Relaxed structures from a DFT study of these cases:
- the reaction Ga* + F* + H(Me2amd)(g) → Ga(Me2amd)* + HF(g) (Me2amd = N,N'-dimethylacetamidinate) at a top Ga atom (originally bonded to 5 F) on GaF3(01-12) at its fivefold site
- the reaction Ga(Me2amd)* + 2 F* → Ga vacancy + GaF2(Me2amd)(g) (Me2amd = N,N'-dimethylacetamidinate) at a top Ga atom (originally bonded to 5 F) on GaF3(01-12) at its fivefold site
- the reaction Ga* + 3 F* → Ga vacancy + GaF3(g) at a top Ga atom (originally bonded to 5 F) on GaF3(01-12) at its fivefold site
- the reaction Ga* + 3 F* + H(Me2amd)(g) → Ga vacancy + GaF2(Me2amd)(g) + HF(g) (Me2amd = N,N'-dimethylacetamidinate) at a top Ga atom (originally bonded to 5 F) on GaF3(01-12) at its fivefold site
- the vacancy left by removing a top Ga atom (originally bonded to 5 F) and 3 F on GaF3(01-12) at its fivefold site
- the etch reaction GaF3(s) + H(Me2amd)(g) → GaF2(Me2amd)(g) + HF(g) (Me2amd = N,N'-dimethylacetamidinate) of bulk GaF3 (R-3c)
- a top Ga atom (originally bonded to 5 F) carrying 1 Me2amd (the surface has 1 F fewer; Me2amd = N,N'-dimethylacetamidinate) on GaF3(01-12) at its fivefold site

They can include metastable forms and reference structures, such as a clean host or a free molecule. Learned potentials proposed many of the starting structures, and made any amorphous part.

A slab (C4F143Ga48H9N2), relaxed in r2SCAN+rVV10 with the first 56 atoms held:
206
Lattice="14.2072 0 0 0.9766 14.1736 0 0 0 30" pbc="T T F"
F 6.819 0.623 6
F 13.922 0.623 6
F 3.511 4.167 6.001
F 10.614 4.166 6
F 7.306 7.71 6
F 14.411 7.71 6
F 3.999 11.253 6
F 11.103 11.253 6
F 2.131 0.551 7.268
F 9.235 0.551 7.268
F 4.355 1.89 7.332
F 11.459 1.89 7.331
F 5.927 4.095 7.269
F 13.031 4.095 7.268
F 1.047 5.433 7.332
F 8.151 5.433 7.331
F 2.62 7.638 7.269
F 9.723 7.638 7.268
F 4.843 8.977 7.332
F 11.947 8.977 7.331
F 6.415 11.182 7.269
F 13.519 11.181 7.269
F 1.536 12.52 7.332
F 8.639 12.52 7.331
Ga 0.254 0.226 7.605
Ga 7.357 0.226 7.605
Ga 4.05 3.77 7.606
Ga 11.153 3.77 7.605
Ga 0.742 7.313 7.606
Ga 7.846 7.313 7.605
Ga 4.538 10.857 7.606
Ga 11.642 10.857 7.605
Ga 3.792 0.278 8.02
Ga 10.896 0.278 8.02
Ga 0.484 3.821 8.02
Ga 7.588 3.821 8.02
Ga 4.28 7.365 8.02
Ga 11.384 7.365 8.02
Ga 0.973 10.908 8.02
Ga 8.076 10.908 8.02
F 7.137 2.047 8.249
F 14.241 2.047 8.249
F 2.252 3.317 8.225
F 9.355 3.317 8.225
F 3.829 5.591 8.25
F 10.933 5.591 8.249
F 6.048 6.86 8.226
F 13.151 6.86 8.225
F 7.626 9.134 8.249
F 14.729 9.134 8.25
F 2.74 10.403 8.226
F 9.844 10.403 8.225
F 4.318 12.678 8.249
F 11.421 12.678 8.249
F 6.536 13.947 8.225
F 13.639 13.947 8.225
F 4.58 3.438 9.459
F 11.67 3.447 9.466
F 1.222 7.029 9.517
F 8.377 6.989 9.462
F 5.071 10.53 9.456
F 12.159 10.537 9.468
F 1.754 14.069 9.458
F 8.855 14.077 9.467
F 3.417 0.88 9.709
F 10.515 0.879 9.709
F 7.219 4.422 9.712
F 14.314 4.413 9.708
F 3.926 7.976 9.706
F 11.03 7.968 9.715
F 7.7 11.515 9.708
F 14.795 11.497 9.71
F 2.468 4.409 10.846
F 6.271 7.977 10.848
F 2.948 11.51 10.83
F 5.769 0.883 10.861
F 12.866 0.887 10.851
F 1.015 2.23 10.855
F 8.117 2.244 10.879
F 9.565 4.429 10.868
F 4.845 5.773 10.857
F 11.911 5.788 10.879
F 1.502 9.318 10.939
F 8.605 9.336 10.871
F 10.046 11.524 10.855
F 5.297 12.872 10.864
F 12.393 12.877 10.876
F 13.376 7.985 10.958
Ga 0.465 0.463 11.205
Ga 7.572 0.468 11.217
Ga 4.271 4.01 11.206
Ga 11.374 4.012 11.219
Ga 8.068 7.555 11.211
Ga 4.746 11.093 11.198
Ga 11.851 11.099 11.219
Ga 0.973 7.54 11.345
Ga 4.023 0.469 11.475
Ga 11.127 0.477 11.478
Ga 0.722 4 11.471
Ga 7.823 4.019 11.481
Ga 4.53 7.549 11.47
Ga 11.623 7.566 11.488
Ga 1.201 11.098 11.471
Ga 8.306 11.107 11.474
F 2.215 0.051 11.825
F 9.316 0.058 11.834
F 3.743 2.298 11.839
F 10.831 2.302 11.84
F 6.017 3.594 11.832
F 13.115 3.575 11.82
F 7.535 5.848 11.842
F 2.754 7.065 11.788
F 9.807 7.148 11.83
F 4.24 9.383 11.836
F 11.304 9.398 11.84
F 6.497 10.692 11.824
F 13.593 10.698 11.84
F 0.905 12.935 11.818
F 8.018 12.935 11.847
F 0.416 5.8 11.855
F 0.088 1.097 12.973
F 7.2 1.105 12.992
F 3.9 4.647 12.976
F 10.998 4.642 12.991
F 7.703 8.202 12.985
F 4.371 11.751 12.961
F 11.458 11.751 12.984
F 0.733 8.053 13.136
F 4.565 0.12 13.232
F 11.655 0.138 13.24
F 1.272 3.611 13.215
F 8.347 3.672 13.245
F 5.12 7.205 13.213
F 12.103 7.213 13.248
F 1.773 10.836 13.21
F 8.844 10.767 13.236
F 3.034 8.172 14.245
F 2.481 1.023 14.44
F 13.384 4.551 14.429
F 6.755 11.68 14.417
F 13.832 11.738 14.441
F 9.572 1.033 14.464
F 4.866 2.43 14.46
F 11.95 2.441 14.492
F 6.264 4.561 14.483
F 1.593 5.899 14.461
F 8.61 5.981 14.471
F 5.368 9.549 14.489
F 12.404 9.553 14.468
F 2.045 13.084 14.475
F 9.131 13.076 14.514
F 10.059 8.087 14.554
Ga 4.95 11.348 14.636
Ga 0.67 0.698 14.657
Ga 7.772 0.706 14.679
Ga 4.459 4.227 14.661
Ga 11.584 4.246 14.677
Ga 8.247 7.775 14.672
Ga 12.042 11.344 14.667
Ga 1.346 7.727 14.993
Ga 4.693 7.775 15.04
Ga 4.274 0.682 15.082
Ga 11.379 0.678 15.099
Ga 0.987 4.207 15.053
Ga 8.072 4.216 15.102
Ga 11.917 7.763 15.098
Ga 1.427 11.332 15.057
Ga 8.544 11.311 15.083
F 13.729 7.295 15.288
F 0.886 9.566 15.273
F 6.131 0.249 15.378
F 13.232 0.239 15.366
F 0.518 2.352 15.418
F 2.845 3.746 15.386
F 9.927 3.797 15.37
F 4.294 5.913 15.412
F 6.575 7.364 15.381
F 8.083 9.453 15.429
F 3.318 10.889 15.361
F 10.392 10.894 15.385
F 4.806 13.002 15.44
F 11.87 13.01 15.447
F 7.617 2.373 15.458
F 11.432 5.901 15.465
F 3.929 1.231 16.7
F 11.028 1.227 16.714
F 0.589 4.626 16.704
F 7.728 4.798 16.711
F 11.629 8.318 16.73
F 8.117 11.8 16.705
F 1.159 11.869 16.702
N 1.976 7.669 16.85
N 4.215 8.415 16.77
H 6.187 9.122 16.863
H 14.463 6.584 17.342
C 3.028 8.289 17.381
C 5.266 9.197 17.431
H 4.999 10.259 17.506
C 0.848 7.384 17.765
H 14.417 8.26 17.908
H 5.475 8.832 18.436
H 1.214 7.031 18.727
C 2.911 8.885 18.758
H 3.418 9.846 18.795
H 1.878 9.044 19.038
H 3.38 8.236 19.502

A slab (C4F143Ga48H9N2), relaxed in r2SCAN+rVV10 with the first 56 atoms held:
206
Lattice="14.2072 0 0 0.9766 14.1736 0 0 0 30" pbc="T T F"
F 6.819 0.623 6
F 13.922 0.623 6
F 3.511 4.167 6.001
F 10.614 4.166 6
F 7.306 7.71 6
F 14.411 7.71 6
F 3.999 11.253 6
F 11.103 11.253 6
F 2.131 0.551 7.268
F 9.235 0.551 7.268
F 4.355 1.89 7.332
F 11.459 1.89 7.331
F 5.927 4.095 7.269
F 13.031 4.095 7.268
F 1.047 5.433 7.332
F 8.151 5.433 7.331
F 2.62 7.638 7.269
F 9.723 7.638 7.268
F 4.843 8.977 7.332
F 11.947 8.977 7.331
F 6.415 11.182 7.269
F 13.519 11.181 7.269
F 1.536 12.52 7.332
F 8.639 12.52 7.331
Ga 0.254 0.226 7.605
Ga 7.357 0.226 7.605
Ga 4.05 3.77 7.606
Ga 11.153 3.77 7.605
Ga 0.742 7.313 7.606
Ga 7.846 7.313 7.605
Ga 4.538 10.857 7.606
Ga 11.642 10.857 7.605
Ga 3.792 0.278 8.02
Ga 10.896 0.278 8.02
Ga 0.484 3.821 8.02
Ga 7.588 3.821 8.02
Ga 4.28 7.365 8.02
Ga 11.384 7.365 8.02
Ga 0.973 10.908 8.02
Ga 8.076 10.908 8.02
F 7.137 2.047 8.249
F 14.241 2.047 8.249
F 2.252 3.317 8.225
F 9.355 3.317 8.225
F 3.829 5.591 8.25
F 10.933 5.591 8.249
F 6.048 6.86 8.226
F 13.151 6.86 8.225
F 7.626 9.134 8.249
F 14.729 9.134 8.25
F 2.74 10.403 8.226
F 9.844 10.403 8.225
F 4.318 12.678 8.249
F 11.421 12.678 8.249
F 6.536 13.947 8.225
F 13.639 13.947 8.225
F 4.574 3.439 9.462
F 11.677 3.436 9.454
F 1.227 7.03 9.516
F 8.375 6.988 9.458
F 5.065 10.536 9.464
F 12.162 10.542 9.47
F 1.751 14.07 9.464
F 8.857 14.076 9.466
F 3.417 0.876 9.712
F 10.519 0.876 9.711
F 7.207 4.425 9.707
F 14.317 4.41 9.709
F 3.921 7.97 9.708
F 11.026 7.985 9.705
F 7.705 11.514 9.71
F 14.806 11.495 9.716
F 9.561 4.425 10.836
F 11.908 5.79 10.846
F 6.267 7.977 10.846
F 5.769 0.882 10.86
F 12.869 0.886 10.863
F 1.012 2.228 10.863
F 8.115 2.242 10.871
F 2.465 4.414 10.86
F 4.838 5.773 10.863
F 1.504 9.32 10.942
F 8.608 9.337 10.865
F 2.95 11.514 10.854
F 10.052 11.529 10.864
F 5.298 12.872 10.878
F 12.398 12.88 10.882
F 13.379 7.993 10.954
Ga 0.468 0.46 11.214
Ga 7.572 0.467 11.216
Ga 4.269 4.009 11.212
Ga 11.369 4.016 11.194
Ga 8.064 7.557 11.204
Ga 4.75 11.091 11.216
Ga 11.855 11.101 11.224
Ga 0.974 7.542 11.34
Ga 4.025 0.47 11.48
Ga 11.128 0.479 11.482
Ga 0.718 4.001 11.476
Ga 7.821 4.019 11.469
Ga 4.528 7.55 11.472
Ga 11.619 7.567 11.466
Ga 1.206 11.097 11.485
Ga 8.311 11.106 11.478
F 2.216 0.052 11.834
F 9.319 0.063 11.839
F 3.742 2.298 11.843
F 10.83 2.307 11.833
F 6.017 3.59 11.827
F 13.105 3.582 11.812
F 0.4 5.807 11.838
F 7.534 5.846 11.836
F 2.751 7.081 11.811
F 9.805 7.142 11.806
F 4.233 9.381 11.839
F 11.308 9.4 11.839
F 6.503 10.688 11.828
F 13.599 10.698 11.847
F 0.911 12.933 11.835
F 8.019 12.935 11.844
F 0.09 1.094 12.99
F 7.201 1.105 12.99
F 3.905 4.639 12.987
F 10.975 4.659 12.954
F 7.708 8.2 12.973
F 4.387 11.74 12.984
F 11.477 11.753 12.994
F 0.755 8.072 13.138
F 4.572 0.138 13.24
F 11.661 0.139 13.247
F 1.253 3.598 13.218
F 8.363 3.67 13.223
F 5.095 7.199 13.218
F 12.084 7.199 13.215
F 1.769 10.82 13.235
F 8.847 10.766 13.239
F 1.612 5.884 14.27
F 2.483 1.032 14.435
F 13.364 4.536 14.401
F 6.283 4.567 14.442
F 5.382 9.532 14.436
F 9.572 1.017 14.489
F 4.852 2.444 14.51
F 11.952 2.444 14.452
F 8.691 5.975 14.459
F 3.051 8.122 14.509
F 10.074 8.137 14.471
F 12.418 9.549 14.49
F 6.761 11.671 14.459
F 13.855 11.702 14.467
F 2.025 13.085 14.547
F 9.124 13.073 14.491
Ga 11.555 4.245 14.629
Ga 0.683 0.718 14.673
Ga 7.764 0.696 14.678
Ga 4.477 4.249 14.674
Ga 8.284 7.776 14.654
Ga 4.959 11.315 14.666
Ga 12.058 11.347 14.678
Ga 0.989 4.297 15.043
Ga 1.271 7.629 14.979
Ga 4.27 0.67 15.095
Ga 11.382 0.692 15.098
Ga 8.08 4.223 15.074
Ga 4.816 7.766 15.071
Ga 11.87 7.763 15.069
Ga 1.444 11.275 15.086
Ga 8.553 11.3 15.097
F 13.634 7.228 15.209
F 9.925 3.759 15.344
F 6.663 7.274 15.331
F 0.933 9.47 15.333
F 6.124 0.251 15.394
F 13.25 0.307 15.406
F 0.575 2.415 15.434
F 7.608 2.375 15.426
F 2.839 3.813 15.406
F 11.39 5.883 15.441
F 8.102 9.447 15.427
F 3.326 10.852 15.379
F 10.414 10.903 15.39
F 4.794 12.993 15.429
F 4.35 5.914 15.458
F 11.91 13.023 15.461
F 3.882 1.214 16.707
F 11.082 1.3 16.709
F 7.749 4.77 16.695
F 4.692 8.348 16.716
F 11.559 8.261 16.718
F 1.131 11.783 16.729
F 8.196 11.843 16.714
H 13.224 3.489 16.779
N 0.529 4.954 16.777
N 1.559 7.078 16.829
H 2.47 8.952 17.066
C 0.996 6.035 17.428
C 13.786 4.088 17.495
C 2.029 8.183 17.686
H 13.07 4.677 18.068
H 14.282 3.373 18.157
H 1.203 8.624 18.249
H 2.812 7.852 18.366
C 0.839 6.072 18.922
H 14.202 6.713 19.189
H 0.676 5.087 19.343
H 1.723 6.503 19.383

A slab (C4F143Ga48H9N2), relaxed in r2SCAN+rVV10 with the first 56 atoms held:
206
Lattice="14.2072 0 0 0.9766 14.1736 0 0 0 30" pbc="T T F"
F 6.819 0.623 6
F 13.922 0.623 6
F 3.511 4.167 6.001
F 10.614 4.166 6
F 7.306 7.71 6
F 14.411 7.71 6
F 3.999 11.253 6
F 11.103 11.253 6
F 2.131 0.551 7.268
F 9.235 0.551 7.268
F 4.355 1.89 7.332
F 11.459 1.89 7.331
F 5.927 4.095 7.269
F 13.031 4.095 7.268
F 1.047 5.433 7.332
F 8.151 5.433 7.331
F 2.62 7.638 7.269
F 9.723 7.638 7.268
F 4.843 8.977 7.332
F 11.947 8.977 7.331
F 6.415 11.182 7.269
F 13.519 11.181 7.269
F 1.536 12.52 7.332
F 8.639 12.52 7.331
Ga 0.254 0.226 7.605
Ga 7.357 0.226 7.605
Ga 4.05 3.77 7.606
Ga 11.153 3.77 7.605
Ga 0.742 7.313 7.606
Ga 7.846 7.313 7.605
Ga 4.538 10.857 7.606
Ga 11.642 10.857 7.605
Ga 3.792 0.278 8.02
Ga 10.896 0.278 8.02
Ga 0.484 3.821 8.02
Ga 7.588 3.821 8.02
Ga 4.28 7.365 8.02
Ga 11.384 7.365 8.02
Ga 0.973 10.908 8.02
Ga 8.076 10.908 8.02
F 7.137 2.047 8.249
F 14.241 2.047 8.249
F 2.252 3.317 8.225
F 9.355 3.317 8.225
F 3.829 5.591 8.25
F 10.933 5.591 8.249
F 6.048 6.86 8.226
F 13.151 6.86 8.225
F 7.626 9.134 8.249
F 14.729 9.134 8.25
F 2.74 10.403 8.226
F 9.844 10.403 8.225
F 4.318 12.678 8.249
F 11.421 12.678 8.249
F 6.536 13.947 8.225
F 13.639 13.947 8.225
F 4.575 3.439 9.462
F 11.676 3.437 9.455
F 1.227 7.03 9.516
F 8.375 6.988 9.458
F 5.064 10.535 9.464
F 12.162 10.541 9.47
F 1.751 14.07 9.463
F 8.857 14.077 9.467
F 3.418 0.876 9.712
F 10.519 0.876 9.711
F 7.209 4.425 9.707
F 14.317 4.41 9.709
F 3.922 7.971 9.708
F 11.027 7.983 9.706
F 7.704 11.516 9.709
F 14.804 11.495 9.715
F 9.562 4.426 10.839
F 6.268 7.978 10.848
F 5.77 0.884 10.861
F 12.87 0.885 10.862
F 1.012 2.229 10.861
F 8.116 2.243 10.871
F 2.466 4.414 10.858
F 4.839 5.773 10.862
F 11.908 5.79 10.85
F 1.504 9.321 10.939
F 8.608 9.338 10.864
F 2.95 11.513 10.852
F 10.051 11.529 10.862
F 5.298 12.872 10.877
F 12.397 12.878 10.882
F 13.378 7.992 10.957
Ga 0.469 0.461 11.213
Ga 7.573 0.468 11.217
Ga 4.269 4.009 11.211
Ga 11.37 4.015 11.197
Ga 8.065 7.558 11.205
Ga 4.749 11.092 11.215
Ga 11.855 11.1 11.223
Ga 0.975 7.543 11.339
Ga 4.026 0.47 11.48
Ga 11.128 0.478 11.482
Ga 0.719 4.001 11.476
Ga 7.822 4.019 11.47
Ga 4.529 7.55 11.472
Ga 11.619 7.567 11.468
Ga 1.205 11.097 11.483
Ga 8.31 11.107 11.477
F 2.217 0.052 11.832
F 9.319 0.063 11.839
F 3.742 2.298 11.842
F 10.831 2.306 11.834
F 6.018 3.59 11.826
F 13.106 3.581 11.813
F 0.401 5.807 11.839
F 7.534 5.847 11.836
F 2.753 7.081 11.81
F 9.804 7.144 11.809
F 4.233 9.381 11.839
F 11.307 9.4 11.839
F 6.503 10.688 11.826
F 13.598 10.698 11.846
F 0.911 12.933 11.833
F 8.018 12.935 11.844
F 0.092 1.096 12.987
F 7.205 1.108 12.991
F 3.905 4.64 12.985
F 10.976 4.654 12.958
F 7.714 8.202 12.976
F 4.383 11.74 12.983
F 11.475 11.749 12.994
F 0.759 8.074 13.135
F 4.575 0.136 13.238
F 11.66 0.136 13.246
F 1.254 3.599 13.218
F 8.364 3.67 13.224
F 5.098 7.201 13.218
F 12.072 7.199 13.221
F 1.767 10.819 13.233
F 8.849 10.769 13.237
F 1.619 5.884 14.271
F 2.487 1.032 14.428
F 13.364 4.528 14.407
F 6.283 4.565 14.438
F 5.38 9.534 14.44
F 6.758 11.674 14.445
F 9.577 1.022 14.497
F 4.854 2.444 14.504
F 11.949 2.439 14.459
F 8.69 5.977 14.452
F 3.052 8.126 14.505
F 10.075 8.136 14.51
F 12.412 9.543 14.496
F 13.85 11.696 14.463
F 2.029 13.084 14.54
F 9.127 13.077 14.488
Ga 11.553 4.24 14.634
Ga 0.689 0.718 14.669
Ga 7.767 0.7 14.68
Ga 4.478 4.249 14.672
Ga 8.282 7.777 14.659
Ga 4.957 11.318 14.665
Ga 12.054 11.341 14.678
Ga 0.992 4.297 15.043
Ga 1.275 7.63 14.977
Ga 4.273 0.672 15.092
Ga 11.386 0.684 15.099
Ga 8.08 4.227 15.074
Ga 4.814 7.767 15.07
Ga 11.878 7.754 15.08
Ga 1.441 11.277 15.084
Ga 8.548 11.306 15.092
F 13.642 7.213 15.191
F 6.662 7.277 15.333
F 0.932 9.471 15.333
F 6.126 0.255 15.393
F 13.255 0.3 15.396
F 0.58 2.413 15.434
F 7.61 2.377 15.433
F 2.842 3.811 15.406
F 9.923 3.759 15.353
F 11.392 5.877 15.447
F 8.094 9.455 15.423
F 3.323 10.857 15.381
F 10.408 10.904 15.393
F 4.797 12.995 15.43
F 4.349 5.914 15.454
F 11.907 13.018 15.458
F 3.88 1.218 16.703
F 11.096 1.281 16.715
F 7.738 4.789 16.688
F 11.604 8.247 16.737
F 4.686 8.344 16.717
F 1.123 11.793 16.724
F 8.184 11.858 16.705
H 13.238 3.483 16.785
N 0.535 4.955 16.778
N 1.56 7.083 16.829
H 2.461 8.962 17.067
C 1.002 6.037 17.427
C 13.794 4.09 17.5
C 2.025 8.189 17.686
H 13.073 4.681 18.065
H 14.291 3.383 18.168
H 1.197 8.623 18.251
H 2.812 7.862 18.364
C 0.857 6.07 18.923
H 14.23 6.72 19.201
H 0.687 5.086 19.341
H 1.751 6.488 19.378
